Relaxed structures: In0.5Al0.3125Ga0.1875P/GaAs on GaAs(001)

Each layer is strained to the substrate's lattice, and an alloy is one quasirandom cell.

A superlattice of the two layers (Al9As24Ga29In10P24), relaxed in r2SCAN:
96
Lattice="7.9917 0 0 0 7.9917 0 0 0 33.9762" pbc="T T T"
Al 0.017 4.014 0.702
Al 3.979 4.012 0.692
In 0.021 7.974 0.736
Al 3.978 7.969 0.715
P 5.989 4.08 1.981
P 2.004 3.988 2.058
P 5.879 7.899 2.107
P 2.116 0.001 2.183
Ga 2.03 5.957 3.445
Ga 5.956 5.953 3.443
Al 2.032 2.027 3.464
In 5.952 2.03 3.495
P 7.991 5.986 4.707
P 0.116 1.994 4.828
P 3.991 5.88 4.824
P 3.868 2.106 4.95
In 0.04 4.031 6.317
Al 3.962 4.032 6.317
In 0.042 7.946 6.315
In 3.96 7.95 6.317
P 5.886 4.001 7.676
P 5.997 0.004 7.798
P 2.113 4.107 7.798
P 2.002 7.883 7.918
In 2.037 2.035 9.282
In 5.952 2.042 9.281
Ga 2.036 5.957 9.279
In 5.957 5.959 9.278
P 0.109 5.873 10.645
P 7.991 2.119 10.769
P 3.885 5.988 10.772
P 3.994 2 10.899
Al 0.039 4.038 12.132
Al 3.961 4.033 12.149
In 0.041 7.954 12.1
Al 3.957 7.953 12.145
P 5.999 4.122 13.4
P 1.997 4.002 13.53
P 5.906 7.875 13.475
P 2.088 0 13.605
In 5.98 2.02 14.838
Al 2.012 2.016 14.893
Ga 2.011 5.981 14.898
Ga 5.981 5.98 14.878
P 3.999 5.978 16.238
P 7.989 5.994 16.209
P 0.085 2.002 16.272
P 3.91 2.015 16.304
Ga 0.014 4.011 17.568
Ga 3.982 4.011 17.596
Ga 0.014 7.98 17.561
Ga 3.983 7.979 17.573
As 5.997 -0.001 18.976
As 1.991 4.016 19.017
As 6 3.998 18.986
As 1.996 7.973 19.006
Ga 1.995 1.997 20.409
Ga 5.996 1.997 20.405
Ga 1.995 5.996 20.443
Ga 5.997 5.996 20.407
As 3.997 1.998 21.83
As 7.99 1.997 21.833
As 4.004 5.995 21.841
As 7.983 5.996 21.846
Ga 3.998 0.003 23.259
Ga 7.989 0.003 23.259
Ga 3.998 3.994 23.259
Ga 7.989 3.994 23.26
As 1.996 0 24.678
As 5.995 0.002 24.682
As 1.997 3.996 24.681
As 5.994 3.995 24.685
Ga 1.995 1.996 26.103
Ga 5.996 1.996 26.104
Ga 1.995 5.996 26.104
Ga 5.996 5.996 26.105
As 3.997 1.99 27.517
As 7.99 1.996 27.529
As -0.001 5.995 27.535
As 3.996 6.002 27.522
Ga 3.998 3.992 28.921
Ga 3.997 0.003 28.956
Ga 7.989 0.003 28.96
Ga 7.989 3.992 28.956
As 2.017 3.985 30.349
As 1.999 0.009 30.377
As 5.991 0.002 30.389
As 5.974 3.993 30.361
Ga 2.015 2.009 31.803
Ga 5.973 2.009 31.805
Ga 2.014 5.981 31.762
Ga 5.973 5.981 31.795
As 7.991 2.085 33.191
As 0.016 5.906 33.153
As 3.975 5.996 33.231
As 3.994 1.99 33.27
